Relaxed structures from a DFT study of randomly placed Zr vacancies in ZrSi2 (Cmcm); 2.9 per 100 lattice sites, or 9% of the Zr sites

They can include metastable forms, forms that only their symmetry keeps from distorting, and reference structures, such as a clean host or a free molecule. Many lattices were held, and may come from another functional. Learned potentials proposed many of the starting structures, and made any amorphous part.

A periodic cell (136 Si and 62 Zr atoms), relaxed in PBEsol with the lattice free:
198
Lattice="-0.005 -14.4056 0.0027 3.6659 0.004 -14.5545 14.6514 0.0043 3.6355" pbc="T T T"
Zr 3.677 -12.927 -13.652
Zr 7.318 -12.931 -13.618
Si 5.498 -10.798 -13.619
Si 3.727 -7.776 -13.6
Si 7.258 -7.781 -13.57
Si 3.731 -3.682 -13.648
Si 5.477 -0.8 -13.647
Zr 7.311 -1.557 -11.861
Si 5.477 -13.712 -11.778
Si 9.149 -13.711 -11.776
Si 12.86 -13.715 -11.827
Si 3.67 -10.809 -11.808
Si 7.316 -10.803 -11.8
Si 10.969 -10.785 -11.819
Zr 5.487 -8.67 -11.794
Zr 9.133 -8.683 -11.812
Zr 12.825 -8.681 -11.82
Si 10.95 -6.387 -11.807
Si 14.674 -6.401 -11.818
Si 4.011 -6.136 -11.82
Si 6.929 -6.08 -11.807
Si 5.487 -3.871 -11.816
Si 9.149 -3.608 -11.819
Si 12.857 -3.503 -11.81
Zr 3.672 -1.542 -11.826
Zr 10.981 -1.487 -11.81
Si 14.674 -3.487 -10.054
Si 16.348 -1.001 -10.1
Si 12.97 -0.927 -10.097
Zr 3.648 -12.956 -9.983
Zr 7.319 -12.944 -10.007
Zr 10.985 -12.916 -10.006
Zr 14.659 -12.913 -9.998
Si 5.482 -10.818 -9.995
Si 9.142 -10.81 -9.997
Si 12.812 -10.808 -10.014
Si 16.506 -10.795 -10
Si 10.968 -7.969 -10.004
Si 14.67 -7.979 -9.995
Si 3.743 -7.713 -9.973
Si 7.249 -7.717 -10.02
Zr 9.086 -5.669 -9.989
Zr 12.829 -5.676 -10.01
Zr 16.502 -5.675 -10.003
Si 3.704 -3.661 -10.017
Si 10.962 -3.607 -9.997
Si 7.283 -3.512 -9.913
Si 5.628 -0.962 -9.922
Si 9.003 -0.97 -9.906
Si 5.521 -13.741 -8.19
Si 9.127 -13.735 -8.18
Si 12.813 -13.693 -8.235
Si 16.508 -13.735 -8.242
Si 3.68 -10.81 -8.189
Si 7.32 -10.803 -8.191
Si 10.97 -10.788 -8.188
Si 14.673 -10.775 -8.204
Zr 5.502 -8.682 -8.211
Zr 9.125 -8.677 -8.198
Zr 12.816 -8.681 -8.194
Zr 16.518 -8.673 -8.179
Si 10.953 -6.387 -8.197
Si 14.686 -6.402 -8.179
Si 6.971 -6.178 -8.185
Si 4.103 -6.063 -8.186
Si 5.497 -3.82 -8.195
Si 12.824 -3.598 -8.17
Si 16.48 -3.606 -8.159
Si 9.118 -3.495 -8.196
Zr 3.68 -1.556 -8.17
Zr 11.021 -1.484 -8.194
Zr 14.65 -1.5 -8.131
Si 3.722 -7.798 -6.452
Si 9.003 -0.991 -6.476
Si 5.649 -0.945 -6.46
Zr 3.67 -12.946 -6.378
Zr 7.318 -12.936 -6.364
Zr 11.002 -12.916 -6.372
Zr 14.661 -12.912 -6.428
Si 1.817 -10.897 -6.364
Si 5.484 -10.807 -6.386
Si 9.146 -10.808 -6.382
Si 12.823 -10.812 -6.39
Si 16.504 -10.811 -6.39
Si 10.966 -7.994 -6.381
Si 14.669 -8.014 -6.374
Si 7.26 -7.806 -6.403
Zr 1.861 -5.726 -6.385
Zr 9.109 -5.677 -6.4
Zr 12.822 -5.724 -6.367
Zr 16.535 -5.72 -6.36
Si 3.709 -3.685 -6.364
Si 10.987 -3.603 -6.384
Si 14.677 -3.622 -6.351
Si 7.282 -3.536 -6.443
Si 1.811 -0.709 -6.373
Si 12.806 -0.688 -6.314
Si 16.521 -0.732 -6.32
Si 1.669 -13.47 -4.652
Si 5.488 -13.722 -4.577
Si 9.159 -13.72 -4.604
Si 3.673 -10.806 -4.568
Si 7.311 -10.804 -4.571
Zr 1.842 -8.718 -4.566
Zr 5.483 -8.675 -4.561
Zr 9.13 -8.684 -4.572
Zr 12.823 -8.73 -4.551
Si 10.96 -6.423 -4.565
Si 14.689 -6.445 -4.561
Si 3.823 -6.296 -4.641
Si 7.139 -6.227 -4.642
Si 5.486 -3.723 -4.593
Si 1.832 -3.585 -4.582
Si 9.152 -3.614 -4.558
Si 12.816 -3.599 -4.56
Si 16.496 -3.612 -4.551
Zr 3.69 -1.516 -4.587
Zr 14.656 -1.491 -4.562
Si 16.336 -13.481 -4.462
Si 12.971 -13.444 -4.456
Si 14.662 -10.909 -4.504
Si 10.962 -10.796 -4.543
Zr 16.489 -8.739 -4.549
Zr 7.316 -1.544 -4.519
Zr 10.975 -1.501 -4.549
Si 7.303 -7.914 -2.762
Zr 1.85 -5.709 -2.804
Zr 12.826 -5.727 -2.751
Si 1.846 -0.728 -2.789
Si 12.855 -0.683 -2.76
Zr 3.652 -12.929 -2.749
Zr 7.329 -12.927 -2.742
Zr 10.967 -12.92 -2.726
Si 12.855 -10.9 -2.731
Si 1.825 -10.797 -2.708
Si 5.485 -10.798 -2.746
Si 9.145 -10.802 -2.737
Si 10.982 -8.007 -2.733
Si 14.663 -8.025 -2.742
Si 3.653 -7.874 -2.73
Zr 5.468 -5.706 -2.661
Zr 9.132 -5.728 -2.741
Si 3.666 -3.596 -2.746
Si 7.314 -3.62 -2.694
Si 10.984 -3.626 -2.745
Si 14.664 -3.605 -2.74
Si 5.485 -0.817 -2.709
Si 9.151 -0.789 -2.732
Si 12.934 -13.554 -0.959
Si 14.665 -10.915 -0.964
Zr 10.993 -1.506 -0.959
Si 9.151 -13.7 -0.858
Si 1.842 -13.634 -0.909
Si 5.484 -13.611 -0.913
Si 3.651 -10.802 -0.901
Si 7.303 -10.797 -0.913
Si 10.978 -10.809 -0.906
Zr 1.838 -8.671 -0.89
Zr 5.469 -8.684 -0.897
Zr 9.141 -8.69 -0.906
Zr 12.835 -8.724 -0.916
Si 7.313 -6.421 -0.88
Si 10.989 -6.398 -0.91
Si 14.657 -6.438 -0.935
Si 1.823 -3.732 -0.873
Si 5.49 -3.593 -0.88
Si 9.165 -3.607 -0.915
Si 12.821 -3.605 -0.931
Zr 3.64 -1.524 -0.902
Zr 7.344 -1.495 -0.892
Zr 14.638 -1.475 -0.914
Si 3.484 -6.273 -0.815
Zr 7.311 -12.917 0.93
Zr 11.001 -12.929 0.902
Si 5.474 -10.807 0.922
Si 9.156 -10.813 0.916
Si 12.833 -10.803 0.932
Si 7.309 -7.995 0.93
Si 11.002 -7.986 0.909
Si 14.662 -7.926 0.94
Zr 5.453 -5.711 0.929
Zr 9.156 -5.678 0.936
Zr 12.837 -5.692 0.922
Si 3.606 -3.692 0.897
Si 7.299 -3.605 0.938
Si 14.674 -3.597 0.869
Si 12.711 -0.857 0.942
Si 5.491 -0.793 0.901
Zr 14.645 -12.915 0.956
Si 10.998 -3.478 0.978
Si 9.317 -0.955 1.013
Si 11.004 -10.794 2.725
Si 14.659 -10.781 2.748
Si 12.786 -3.52 2.728
Zr 14.674 -1.52 2.703
Si 12.784 -13.752 2.755
Zr 12.837 -8.672 2.754
Si 14.816 -6.23 2.804

A periodic cell (136 Si and 62 Zr atoms), relaxed in PBEsol with the lattice free:
198
Lattice="3.6704 0.0063 -14.5739 14.6809 0.0027 3.6433 -0.004 -14.3928 3.649" pbc="T T T"
Si 5.518 -0.703 -13.71
Si 3.66 -6.503 -11.887
Si 7.461 -6.422 -11.945
Si 9.17 -3.746 -11.909
Si 5.497 -3.613 -11.866
Zr 11.002 -1.567 -11.865
Zr 3.667 -1.483 -11.86
Zr 7.341 -1.523 -11.858
Zr 5.507 -8.707 -11.806
Si 16.5 -0.72 -10.069
Zr 3.659 -12.89 -9.977
Zr 7.339 -12.871 -10.022
Si 5.503 -10.791 -9.993
Si 9.166 -10.643 -9.99
Si 3.654 -7.994 -10.013
Si 7.457 -8.034 -9.987
Si 10.901 -8.022 -10.003
Zr 5.523 -5.734 -10.041
Zr 9.175 -5.732 -10.005
Zr 12.829 -5.72 -9.977
Si 3.68 -3.613 -10.036
Si 7.344 -3.618 -10.026
Si 11.008 -3.619 -10.004
Si 14.673 -3.615 -10.027
Si 5.511 -0.785 -10.02
Si 9.176 -0.801 -10.031
Si 12.838 -0.81 -10.033
Si 5.525 -13.603 -8.188
Si 9.168 -13.615 -8.204
Si 12.828 -13.621 -8.2
Si 3.67 -10.775 -8.186
Si 14.658 -10.79 -8.217
Si 7.384 -10.703 -8.203
Si 10.956 -10.693 -8.201
Zr 5.509 -8.681 -8.19
Zr 12.846 -8.679 -8.203
Zr 16.523 -8.711 -8.229
Si 7.378 -6.525 -8.174
Si 10.965 -6.531 -8.171
Si 3.67 -6.39 -8.203
Si 14.691 -6.4 -8.199
Si 5.51 -3.602 -8.214
Si 9.179 -3.604 -8.204
Si 12.839 -3.597 -8.199
Si 16.515 -3.607 -8.221
Zr 3.659 -1.489 -8.197
Zr 7.341 -1.485 -8.197
Zr 11.014 -1.482 -8.196
Zr 14.685 -1.491 -8.2
Si 7.499 -8.166 -6.451
Si 10.837 -8.148 -6.457
Zr 3.671 -12.895 -6.383
Zr 7.35 -12.861 -6.373
Zr 10.994 -12.874 -6.391
Zr 14.686 -12.907 -6.397
Si 5.5 -10.777 -6.353
Si 12.844 -10.803 -6.404
Si 16.518 -10.783 -6.372
Si 9.178 -10.658 -6.413
Si 3.69 -7.959 -6.377
Si 14.688 -7.979 -6.387
Zr 5.504 -5.7 -6.384
Zr 9.179 -5.708 -6.357
Zr 12.844 -5.71 -6.367
Zr 16.516 -5.704 -6.375
Si 3.661 -3.606 -6.369
Si 7.336 -3.6 -6.38
Si 11.02 -3.601 -6.367
Si 14.677 -3.602 -6.359
Si 5.492 -0.772 -6.379
Si 9.19 -0.765 -6.372
Si 12.853 -0.765 -6.378
Si 16.509 -0.781 -6.369
Si 1.835 -0.676 -6.338
Si 9.179 -13.586 -4.555
Si 12.843 -13.588 -4.567
Si 14.668 -10.789 -4.584
Zr 1.847 -8.683 -4.591
Zr 12.827 -8.69 -4.605
Si 7.335 -6.504 -4.595
Si 11.011 -6.54 -4.552
Si 5.504 -3.594 -4.552
Si 9.185 -3.595 -4.556
Zr 7.342 -1.478 -4.563
Si 5.493 -13.581 -4.548
Si 16.493 -13.612 -4.544
Si 3.667 -10.78 -4.541
Si 7.344 -10.776 -4.513
Si 10.996 -10.786 -4.549
Zr 5.513 -8.666 -4.521
Zr 9.178 -8.679 -4.463
Zr 16.501 -8.678 -4.53
Si 3.688 -6.466 -4.509
Si 14.677 -6.481 -4.508
Si 1.833 -3.596 -4.53
Si 12.847 -3.605 -4.528
Si 16.506 -3.6 -4.538
Zr 3.661 -1.484 -4.543
Zr 11.029 -1.479 -4.546
Zr 14.678 -1.471 -4.525
Si 7.346 -3.601 -2.769
Zr 3.65 -12.863 -2.704
Zr 7.337 -12.905 -2.722
Zr 11.019 -12.869 -2.724
Zr 14.662 -12.854 -2.724
Si 5.514 -10.769 -2.702
Si 9.166 -10.786 -2.696
Si 16.524 -10.792 -2.726
Si 1.845 -10.654 -2.673
Si 12.831 -10.668 -2.679
Zr 1.837 -5.739 -2.736
Zr 5.528 -5.695 -2.731
Zr 9.165 -5.701 -2.747
Zr 12.831 -5.727 -2.719
Zr 16.516 -5.712 -2.697
Si 3.664 -3.62 -2.731
Si 11.01 -3.606 -2.725
Si 14.677 -3.601 -2.701
Si 5.504 -0.803 -2.729
Si 9.185 -0.801 -2.727
Si 1.801 -0.67 -2.728
Si 12.844 -0.666 -2.668
Si 14.506 -8.155 -2.64
Si 3.512 -8.038 -2.589
Si 11.178 -8.026 -2.582
Si 7.337 -7.792 -2.612
Si 5.487 -13.597 -0.902
Si 9.191 -13.58 -0.891
Si 12.842 -13.583 -0.903
Si 16.516 -13.559 -0.914
Si 7.34 -10.776 -0.892
Si 3.644 -10.682 -0.909
Si 11.032 -10.7 -0.895
Si 14.644 -10.684 -0.93
Zr 5.513 -8.664 -0.898
Zr 9.173 -8.67 -0.894
Si 14.629 -6.569 -0.89
Si 5.491 -3.688 -0.865
Si 9.199 -3.691 -0.869
Si 1.829 -3.612 -0.915
Si 12.854 -3.611 -0.89
Zr 7.338 -1.553 -0.899
Zr 3.668 -1.509 -0.92
Zr 11.011 -1.512 -0.891
Zr 14.684 -1.468 -0.915
Si 1.681 -13.445 -0.817
Si 3.781 -6.367 -0.829
Si 10.902 -6.363 -0.827
Si 7.349 -5.913 -0.632
Si 1.824 -10.716 0.849
Si 12.833 -10.639 0.834
Si 3.53 -8.054 0.824
Zr 3.663 -12.864 0.904
Zr 7.335 -12.916 0.92
Zr 11.026 -12.864 0.932
Zr 14.684 -12.805 0.881
Si 5.515 -10.79 0.906
Si 9.159 -10.786 0.924
Si 14.675 -8.189 0.911
Si 11.13 -8.025 0.852
Si 7.352 -7.723 0.858
Zr 1.818 -5.729 0.915
Zr 12.869 -5.741 0.946
Si 7.343 -3.782 0.887
Si 3.707 -3.703 0.897
Si 10.976 -3.718 0.902
Si 14.682 -3.611 0.916
Si 5.502 -0.809 0.902
Si 9.161 -0.815 0.907
Si 12.878 -0.669 0.892
Si 1.686 -13.421 2.638
Si 10.823 -6.337 2.585
Si 5.491 -13.609 2.737
Si 9.172 -13.618 2.738
Si 3.694 -10.774 2.734
Si 7.332 -10.769 2.703
Zr 5.507 -8.647 2.66
Zr 9.16 -8.645 2.706
Si 14.734 -6.593 2.718
Si 7.339 -6.3 2.674
Si 9.178 -3.749 2.67
Si 12.857 -3.602 2.707
Zr 11.002 -1.531 2.704
Zr 14.681 -1.471 2.732
Si 14.696 -10.86 2.837
Si 10.989 -10.772 2.755
Zr 12.845 -8.722 2.78
Si 13.02 -13.363 2.854
Si 9.178 -10.774 4.536
Si 14.847 -8.169 4.47
Si 11.003 -7.907 4.515
Zr 12.833 -5.73 4.501
Si 14.675 -3.609 4.526
Zr 7.326 -12.865 4.56
Zr 10.992 -12.913 4.561
Si 12.872 -10.891 4.563
Si 12.978 -13.469 6.292
Si 14.688 -10.897 6.334

A periodic cell (136 Si and 62 Zr atoms), relaxed in PBEsol with the lattice free:
198
Lattice="3.6629 0.0094 -14.5754 -14.6812 0.0037 -3.6513 -3.6713 14.4118 -0.0119" pbc="T T T"
Zr -11.003 1.494 -17.307
Si -9.187 3.622 -17.288
Si -11.055 6.607 -17.303
Si -11.058 10.708 -17.35
Si -12.85 13.614 -17.328
Si -12.842 10.653 -15.552
Si -1.847 0.786 -15.479
Si -11.008 3.634 -15.486
Si -7.363 3.621 -15.456
Si -3.689 3.623 -15.483
Zr -5.533 5.733 -15.457
Zr -1.839 5.719 -15.477
Zr -12.834 5.757 -15.495
Zr -9.192 5.764 -15.481
Si -3.689 7.998 -15.477
Si -5.517 10.815 -15.472
Zr -11.013 12.843 -15.534
Zr -14.662 12.888 -15.494
Zr -7.369 12.905 -15.479
Zr -3.677 12.924 -15.494
Si -9.186 0.688 -15.441
Si -5.518 0.691 -15.449
Si -10.904 8.113 -15.395
Si -7.507 8.159 -15.412
Si -9.171 10.685 -15.446
Zr -11.02 1.529 -13.654
Zr -7.349 1.476 -13.682
Zr -3.678 1.497 -13.656
Zr -0.003 1.5 -13.659
Si -9.172 3.619 -13.651
Si -5.526 3.598 -13.653
Si -3.675 6.405 -13.663
Si 0.032 6.527 -13.66
Zr -1.85 8.702 -13.662
Si 0.041 10.722 -13.662
Si -14.674 10.795 -13.656
Si -7.38 10.756 -13.685
Si -3.687 10.805 -13.657
Si -5.532 13.619 -13.666
Si -1.824 13.603 -13.661
Si -1.84 3.612 -13.641
Si 1.846 3.622 -13.649
Si -12.834 3.733 -13.624
Si -11.062 6.49 -13.599
Si -7.432 6.667 -13.602
Zr -12.812 8.718 -13.618
Zr -5.535 8.702 -13.643
Si -10.969 10.859 -13.592
Si -12.682 13.436 -13.576
Si -9.343 13.478 -13.58
Si -9.144 0.707 -11.852
Si -7.346 3.615 -11.851
Zr -5.53 5.72 -11.88
Si 0.143 8.092 -11.888
Si -9.191 10.57 -11.863
Si -12.798 10.914 -11.86
Zr -14.692 12.943 -11.86
Zr -7.364 12.878 -11.852
Si -5.547 0.718 -11.848
Si -1.848 0.8 -11.838
Si 1.843 0.804 -11.84
Si -3.688 3.641 -11.847
Si 0.003 3.646 -11.847
Si -11.048 3.719 -11.847
Zr -9.168 5.727 -11.839
Zr -1.842 5.748 -11.822
Si -14.636 7.932 -11.84
Si -3.69 7.905 -11.797
Si -10.73 8.113 -11.844
Si -7.872 8.347 -11.815
Si -5.526 10.81 -11.843
Si -1.838 10.807 -11.842
Zr -3.679 12.93 -11.846
Si -12.84 3.72 -10.086
Si -14.519 6.274 -10.145
Si -11.096 6.448 -10.119
Si -7.359 6.617 -10.092
Zr -12.812 8.725 -10.064
Zr -5.545 8.697 -10.063
Si -14.677 10.802 -10.068
Si -10.971 10.867 -10.121
Si -12.676 13.476 -10.144
Si -9.327 13.506 -10.129
Zr -11.022 1.525 -10.05
Zr -7.333 1.513 -10.01
Zr -3.69 1.53 -10.03
Zr 0.005 1.538 -10.021
Si -9.172 3.617 -10.038
Si -1.842 3.618 -10.012
Si -5.514 3.726 -9.973
Si 0.102 6.413 -9.988
Zr -1.827 8.683 -10.02
Si -7.39 10.751 -10.021
Si -3.681 10.79 -10.04
Si -5.531 13.635 -10.033
Si -1.828 13.64 -10.038
Si -16.518 13.655 -10.046
Si -3.855 6.259 -9.922
Si -10.832 8.105 -8.359
Si -9.178 0.73 -8.255
Si -14.663 7.919 -8.286
Si -9.174 10.69 -8.271
Si -5.507 0.725 -8.241
Si -12.845 0.817 -8.209
Si -1.847 0.83 -8.208
Si 1.829 0.815 -8.204
Si -11.009 3.619 -8.214
Si -7.318 3.7 -8.23
Si -3.704 3.685 -8.208
Si 0.031 3.7 -8.208
Zr -12.841 5.727 -8.19
Zr -9.196 5.749 -8.23
Zr -1.839 5.735 -8.203
Si -3.729 7.919 -8.23
Si -7.449 8.043 -8.246
Si -12.839 10.793 -8.238
Si -5.521 10.81 -8.235
Si -1.827 10.821 -8.226
Zr -14.666 12.936 -8.247
Zr -10.999 12.886 -8.191
Zr -7.367 12.914 -8.235
Zr -3.676 12.93 -8.219
Si -5.52 3.72 -6.454
Si -7.179 6.331 -6.536
Si -3.818 6.299 -6.483
Zr -11.007 1.489 -6.382
Zr -7.34 1.519 -6.408
Zr -3.692 1.528 -6.391
Zr 0.004 1.54 -6.386
Si -12.84 3.616 -6.38
Si -9.189 3.619 -6.413
Si -1.841 3.618 -6.393
Si -14.681 6.497 -6.357
Si -11.002 6.504 -6.43
Zr -12.843 8.686 -6.419
Zr -9.178 8.706 -6.356
Zr -5.526 8.694 -6.4
Zr -1.844 8.698 -6.42
Si -14.674 10.806 -6.441
Si -11.012 10.788 -6.385
Si -7.362 10.811 -6.398
Si -3.678 10.797 -6.41
Si -16.509 13.612 -6.409
Si -12.85 13.635 -6.397
Si -9.168 13.633 -6.387
Si -5.525 13.64 -6.408
Si -12.84 0.776 -4.561
Si -9.178 0.793 -4.557
Si -5.514 0.809 -4.555
Si -1.84 0.802 -4.565
Si -11.009 3.617 -4.559
Si -7.345 3.608 -4.557
Si -3.668 3.619 -4.554
Zr -9.17 5.723 -4.585
Zr -1.836 5.741 -4.579
Si -7.344 7.915 -4.588
Si -3.682 7.922 -4.619
Si -11.013 7.982 -4.57
Si -12.834 10.807 -4.592
Si -9.177 10.81 -4.556
Si -5.51 10.795 -4.58
Si -1.83 10.818 -4.601
Zr -14.691 12.88 -4.576
Zr -11.008 12.925 -4.58
Zr -7.341 12.924 -4.559
Zr -3.678 12.925 -4.582
Si -14.67 3.617 -4.544
Si 0.001 3.627 -4.546
Zr -12.841 5.727 -4.542
Zr -5.509 5.708 -4.53
Si -14.836 8.165 -4.496
Si -16.514 10.689 -4.531
Zr -12.836 8.707 -2.799
Zr -1.836 8.707 -2.804
Si -3.672 10.798 -2.771
Si -12.849 13.591 -2.759
Zr -11.014 1.483 -2.715
Zr -7.356 1.486 -2.724
Zr -3.668 1.496 -2.729
Zr 0 1.496 -2.729
Si -9.186 3.616 -2.728
Si -5.512 3.596 -2.728
Si -1.834 3.623 -2.738
Si -7.357 6.408 -2.719
Si -11.003 6.475 -2.702
Si -3.665 6.491 -2.701
Zr -9.186 8.698 -2.725
Zr -5.5 8.685 -2.741
Si -11.028 10.814 -2.748
Si -7.335 10.795 -2.737
Si -9.19 13.618 -2.739
Si -5.499 13.621 -2.744
Si -1.824 0.773 -0.9
Si -3.668 3.612 -0.897
Zr -1.828 5.724 -0.912
Si -5.509 10.797 -0.91
Zr -3.659 12.878 -0.921
Si -3.521 8.14 -0.828
